Relaxed structures: Fm-3m VN(100) on F-43m AlSb(100)

9 cells of VN(100) on 4 of AlSb(100), with [01-1] along [01-1]; the film is strained by +0.3% and +0.3% in the plane and +0.1% along its normal. The learned potential PET-MAD placed the film on the substrate, for up to three pairs of terminations. DFT then relaxed up to 6 Å on each side of the interface, with the rest of the substrate held and the rest of the film rigid, and the same atoms of each slab alone.

The interface (32 Al, 54 N, 32 Sb and 54 V atoms), relaxed in r2SCAN+rVV10:
172
Lattice="0 8.7189 0 -8.7189 0 0 0 0 48" pbc="T T F"
Sb -6.259 0.012 6.577
Sb -2.444 0.012 6.572
Sb -6.804 4.372 6.572
Sb -1.899 4.371 6.577
Al -8.712 0.039 7.31
Al -4.352 4.399 7.31
Al -6.523 2.194 8.158
Al -2.176 2.189 8.158
Al -6.535 6.549 8.158
Al -2.163 6.553 8.158
Sb -8.709 2.143 9.749
Sb -4.349 6.503 9.749
Sb -4.35 2.217 9.755
Sb -8.709 6.577 9.755
Al -4.359 0 11.288
Al 0 0 11.288
Al -4.359 4.359 11.288
Al 0 4.359 11.288
Sb -6.539 0 12.829
Sb -2.18 0 12.829
Sb -6.539 4.359 12.829
Sb -2.18 4.359 12.829
Al -6.539 2.18 14.37
Al -2.18 2.18 14.37
Al -6.539 6.539 14.37
Al -2.18 6.539 14.37
Sb -4.359 2.18 15.912
Sb 0 2.18 15.912
Sb -4.359 6.539 15.912
Sb 0 6.539 15.912
Al -4.359 0 17.453
Al 0 0 17.453
Al -4.359 4.359 17.453
Al 0 4.359 17.453
Sb -6.539 0 18.994
Sb -2.18 0 18.994
Sb -6.539 4.359 18.994
Sb -2.18 4.359 18.994
Al -6.539 2.18 20.535
Al -2.18 2.18 20.535
Al -6.539 6.539 20.535
Al -2.18 6.539 20.535
Sb -4.359 2.18 22.077
Sb 0 2.18 22.077
Sb -4.359 6.539 22.077
Sb 0 6.539 22.077
Al -4.359 0 23.618
Al 0 0 23.618
Al -4.359 4.359 23.618
Al 0 4.359 23.618
Sb -6.549 4.392 25.111
Sb -6.529 8.685 25.118
Sb -2.16 4.377 25.195
Sb -2.195 8.684 25.222
Al -6.536 2.182 26.564
Al -2.193 2.184 26.744
Al -6.522 6.534 26.695
Al -2.196 6.511 26.862
Sb -4.467 2.68 28.145
Sb -8.617 1.723 28.156
Sb -4.456 6.474 28.411
Sb -8.607 6.653 28.383
Al -0.315 4.088 29.066
Al -4.022 0.357 29.201
N -0.828 3.813 30.866
N -3.82 0.836 31.041
N -0.952 0.849 31.009
N -6.705 0.852 31.04
N -6.656 3.819 30.997
N -3.7 3.813 31.001
V -8.19 2.087 31.12
V -5.179 2.578 31.145
V -5.074 5.226 31.223
N -0.913 6.631 31.234
N -6.65 6.701 31.178
V -2.318 2.392 31.267
V -2.35 5.207 31.31
V -7.92 5.311 31.269
N -3.723 6.745 31.283
V -8.257 8.13 31.255
V -5.447 8.128 31.345
V -2.214 8.121 31.323
V -0.902 3.744 32.99
V -6.817 0.885 33.1
V -0.735 0.911 33.076
N -5.3 2.327 33.131
N -8.117 2.405 33.128
V -3.828 3.706 33.098
V -6.657 3.889 33.072
V -3.845 0.926 33.18
N -2.313 2.302 33.18
N -8.195 5.228 33.202
N -2.334 5.156 33.219
N -5.152 5.252 33.2
N -8.14 8.063 33.183
N -5.245 8.147 33.222
N -2.309 8.244 33.195
V -6.658 6.554 33.255
V -3.614 6.7 33.258
V -1.007 6.691 33.267
N -0.908 0.838 35.169
N -6.731 0.922 35.184
N -3.645 0.873 35.218
V -5.178 2.179 35.225
N -6.676 3.671 35.185
N -3.777 3.761 35.223
N -0.846 3.855 35.174
V -5.415 5.215 35.23
N -6.667 6.805 35.241
V -2.314 7.959 35.175
V -8.161 8.264 35.187
V -5.2 8.342 35.227
V -8.263 2.338 35.289
V -2.15 2.337 35.291
V -7.93 5.23 35.256
V -2.319 5.336 35.257
N -3.868 6.68 35.266
N -0.773 6.663 35.269
V -6.679 0.882 37.239
V -3.773 0.882 37.239
V -0.866 0.882 37.239
N -8.132 2.335 37.239
N -5.226 2.335 37.239
N -2.319 2.335 37.239
V -6.679 3.788 37.239
V -3.773 3.788 37.239
V -0.866 3.788 37.239
N -8.132 5.241 37.239
N -5.226 5.241 37.239
N -2.319 5.241 37.239
V -6.679 6.695 37.239
V -3.773 6.695 37.239
V -0.866 6.695 37.239
N -8.132 8.148 37.239
N -5.226 8.148 37.239
N -2.319 8.148 37.239
N -6.675 0.88 39.271
N -3.768 0.88 39.271
N -0.862 0.88 39.271
N -6.675 3.786 39.271
N -3.768 3.786 39.271
N -0.862 3.786 39.271
N -6.675 6.692 39.271
N -3.768 6.692 39.271
N -0.862 6.692 39.271
V -8.129 2.332 39.379
V -5.223 2.332 39.379
V -2.317 2.332 39.379
V -8.129 5.238 39.379
V -5.223 5.238 39.379
V -2.317 5.238 39.379
V -8.129 8.144 39.379
V -5.223 8.144 39.379
V -2.317 8.144 39.379
V -6.678 0.883 41.18
V -3.772 0.883 41.18
V -0.866 0.883 41.18
V -6.678 3.789 41.18
V -3.772 3.789 41.18
V -0.866 3.789 41.18
V -6.678 6.696 41.18
V -3.772 6.696 41.18
V -0.866 6.696 41.18
N -8.127 2.338 41.425
N -5.221 2.338 41.425
N -2.315 2.338 41.425
N -8.127 5.245 41.425
N -5.221 5.245 41.425
N -2.315 5.245 41.425
N -8.127 8.151 41.425
N -5.221 8.151 41.425
N -2.315 8.151 41.425

The strained slab of Fm-3m VN(100) alone (54 N and 54 V atoms), relaxed in r2SCAN+rVV10:
108
Lattice="0 8.7189 0 -8.7189 0 0 0 0 24" pbc="T T F"
N -6.752 0.704 6.764
N -3.826 0.68 6.806
N -3.793 3.586 6.795
N -6.73 3.661 6.774
N -0.913 6.514 6.823
N -0.927 0.723 6.867
N -0.914 3.594 6.892
N -6.736 6.535 6.936
N -3.861 6.511 6.867
V -5.316 2.163 7.047
V -2.41 2.099 7.065
V -8.069 2.192 7.06
V -5.231 4.968 7.071
V -8.252 5.092 7.096
V -2.368 5.104 7.094
V -2.35 7.887 7.092
V -8.235 7.998 7.089
V -5.306 8.049 7.065
V -6.743 0.685 8.882
V -3.802 0.708 8.899
N -5.281 2.153 8.943
V -6.738 3.608 8.889
V -3.836 3.648 8.887
V -0.98 0.699 8.963
N -8.181 2.142 8.968
N -2.381 2.179 8.971
V -0.863 3.616 8.987
N -8.167 5.08 8.997
N -5.303 5.069 8.98
N -2.356 5.054 9
V -3.827 6.469 8.978
V -0.915 6.503 8.988
V -6.739 6.595 9.043
N -2.384 7.945 8.994
N -8.214 7.981 8.991
N -5.264 7.98 8.971
N -3.928 0.656 10.98
N -0.802 0.705 11.015
N -6.768 0.787 10.974
N -3.786 3.506 10.975
N -6.642 3.635 10.975
N -1.052 3.59 11.024
V -8.208 4.853 11.047
N -6.73 6.369 11.043
N -0.924 6.511 11.039
N -3.842 6.632 11.019
V -7.997 7.941 11.044
V -2.366 8.16 11.046
V -2.389 1.946 11.08
V -5.273 2.15 11.058
V -8.187 2.346 11.066
V -5.076 5.04 11.072
V -2.573 5.071 11.054
V -5.491 7.957 11.054
V -6.737 0.702 13.031
V -3.831 0.702 13.031
V -0.924 0.702 13.031
N -8.19 2.155 13.031
N -5.284 2.155 13.031
N -2.377 2.155 13.031
V -6.737 3.609 13.031
V -3.831 3.609 13.031
V -0.924 3.609 13.031
N -8.19 5.062 13.031
N -5.284 5.062 13.031
N -2.377 5.062 13.031
V -6.737 6.515 13.031
V -3.831 6.515 13.031
V -0.924 6.515 13.031
N -8.19 7.968 13.031
N -5.284 7.968 13.031
N -2.377 7.968 13.031
N -6.733 0.7 15.063
N -3.826 0.7 15.063
N -0.92 0.7 15.063
N -6.733 3.607 15.063
N -3.826 3.607 15.063
N -0.92 3.607 15.063
N -6.733 6.513 15.063
N -3.826 6.513 15.063
N -0.92 6.513 15.063
V -8.188 2.152 15.171
V -5.281 2.152 15.171
V -2.375 2.152 15.171
V -8.188 5.058 15.171
V -5.281 5.058 15.171
V -2.375 5.058 15.171
V -8.188 7.965 15.171
V -5.281 7.965 15.171
V -2.375 7.965 15.171
V -6.736 0.703 16.972
V -3.83 0.703 16.972
V -0.924 0.703 16.972
V -6.736 3.61 16.972
V -3.83 3.61 16.972
V -0.924 3.61 16.972
V -6.736 6.516 16.972
V -3.83 6.516 16.972
V -0.924 6.516 16.972
N -8.185 2.159 17.217
N -5.279 2.159 17.217
N -2.373 2.159 17.217
N -8.185 5.065 17.217
N -5.279 5.065 17.217
N -2.373 5.065 17.217
N -8.185 7.971 17.217
N -5.279 7.971 17.217
N -2.373 7.971 17.217

The interface (32 Al, 54 N, 32 Sb and 54 V atoms), relaxed in r2SCAN+rVV10:
172
Lattice="0 8.7189 0 -8.7189 0 0 0 0 51.84" pbc="T T F"
Sb -2.275 0.003 6.81
Sb -6.635 4.363 6.81
Al -2.163 1.557 8.818
Al -6.527 2.814 8.824
Al -6.522 5.917 8.818
Al -2.167 7.173 8.824
Sb -8.706 2.181 10.219
Sb -4.342 2.196 10.213
Sb -4.346 6.54 10.219
Sb -8.702 6.556 10.213
Al -8.699 0.006 11.776
Al -4.381 0.01 11.764
Al -4.339 4.366 11.776
Al -0.022 4.369 11.764
Sb -6.539 0 13.304
Sb -2.18 0 13.304
Sb -6.539 4.359 13.304
Sb -2.18 4.359 13.304
Al -6.539 2.18 14.845
Al -2.18 2.18 14.845
Al -6.539 6.539 14.845
Al -2.18 6.539 14.845
Sb -4.359 2.18 16.387
Sb 0 2.18 16.387
Sb -4.359 6.539 16.387
Sb 0 6.539 16.387
Al -4.359 0 17.928
Al 0 0 17.928
Al -4.359 4.359 17.928
Al 0 4.359 17.928
Sb -6.539 0 19.469
Sb -2.18 0 19.469
Sb -6.539 4.359 19.469
Sb -2.18 4.359 19.469
Al -6.539 2.18 21.01
Al -2.18 2.18 21.01
Al -6.539 6.539 21.01
Al -2.18 6.539 21.01
Sb -4.359 2.18 22.552
Sb 0 2.18 22.552
Sb -4.359 6.539 22.552
Sb 0 6.539 22.552
Al -4.359 0 24.093
Al 0 0 24.093
Al -4.359 4.359 24.093
Al 0 4.359 24.093
Sb -6.539 0 25.634
Sb -2.18 0 25.634
Sb -6.539 4.359 25.634
Sb -2.18 4.359 25.634
Al -6.481 2.203 27.212
Al -2.234 2.154 27.215
Al -6.478 6.516 27.157
Al -2.246 6.559 27.15
Sb -0.007 6.534 28.554
Sb -8.715 2.179 28.686
Sb -4.358 6.534 28.793
Sb -4.36 2.173 28.898
Al -0.619 4.402 29.94
Al -8.103 8.669 29.929
Al -3.445 4.397 30.1
Al -5.273 8.665 30.103
Sb -6.876 8.114 32.146
Sb -1.855 4.793 32.193
N -2.996 2.033 34.406
N -0.043 2.06 34.393
N -5.836 4.92 34.406
N -2.947 7.819 34.422
N -5.837 2.008 34.453
N -0.027 7.854 34.545
V -7.341 0.745 34.614
V -1.521 3.321 34.612
N -0.013 4.968 34.612
V -1.51 6.535 34.642
V -4.273 0.518 34.682
V -1.526 0.601 34.675
V -7.259 3.511 34.716
V -4.523 3.477 34.699
N -2.993 4.915 34.684
V -7.203 6.298 34.663
N -5.793 7.846 34.662
V -4.444 6.344 34.75
V -5.908 2.028 36.54
V -0.022 2.037 36.507
V -2.933 2.078 36.513
V -2.948 7.831 36.528
N -7.312 0.569 36.602
N -4.376 0.606 36.591
N -1.489 0.582 36.563
N -7.321 3.516 36.62
N -4.439 3.476 36.61
N -1.453 3.479 36.595
V -5.865 4.967 36.574
V -0.043 5.043 36.648
N -7.276 6.416 36.614
N -4.376 6.367 36.636
N -1.529 6.388 36.596
V -0.039 7.783 36.556
V -2.928 4.816 36.699
V -5.779 7.87 36.684
N -2.983 1.943 38.603
N -5.74 2.03 38.624
N -0.135 2.079 38.598
N -2.858 7.827 38.607
N -0.004 7.946 38.626
V -4.413 0.39 38.686
V -1.478 0.594 38.666
V -7.318 0.793 38.71
V -7.296 3.293 38.671
V -4.213 3.502 38.672
V -1.716 3.493 38.67
N -0.057 4.812 38.663
N -5.856 4.949 38.656
N -2.952 5.081 38.681
V -7.511 6.378 38.664
V -1.293 6.402 38.66
V -4.427 6.605 38.651
N -5.996 7.861 38.688
N -7.306 0.582 40.658
N -4.399 0.582 40.658
N -1.493 0.582 40.658
V -5.853 2.035 40.658
V -2.946 2.035 40.658
V -0.04 2.035 40.658
N -7.306 3.488 40.658
N -4.399 3.488 40.658
N -1.493 3.488 40.658
V -5.853 4.942 40.658
V -2.946 4.942 40.658
V -0.04 4.942 40.658
N -7.306 6.395 40.658
N -4.399 6.395 40.658
N -1.493 6.395 40.658
V -5.853 7.848 40.658
V -2.946 7.848 40.658
V -0.04 7.848 40.658
N -5.848 2.033 42.691
N -2.942 2.033 42.691
N -0.036 2.033 42.691
N -5.848 4.939 42.691
N -2.942 4.939 42.691
N -0.036 4.939 42.691
N -5.848 7.846 42.691
N -2.942 7.846 42.691
N -0.036 7.846 42.691
V -7.303 0.579 42.798
V -4.397 0.579 42.798
V -1.49 0.579 42.798
V -7.303 3.485 42.798
V -4.397 3.485 42.798
V -1.49 3.485 42.798
V -7.303 6.391 42.798
V -4.397 6.391 42.798
V -1.49 6.391 42.798
V -5.852 2.037 44.599
V -2.946 2.037 44.599
V -0.039 2.037 44.599
V -5.852 4.943 44.599
V -2.946 4.943 44.599
V -0.039 4.943 44.599
V -5.852 7.849 44.599
V -2.946 7.849 44.599
V -0.039 7.849 44.599
N -7.301 0.585 44.845
N -4.394 0.585 44.845
N -1.488 0.585 44.845
N -7.301 3.492 44.845
N -4.394 3.492 44.845
N -1.488 3.492 44.845
N -7.301 6.398 44.845
N -4.394 6.398 44.845
N -1.488 6.398 44.845
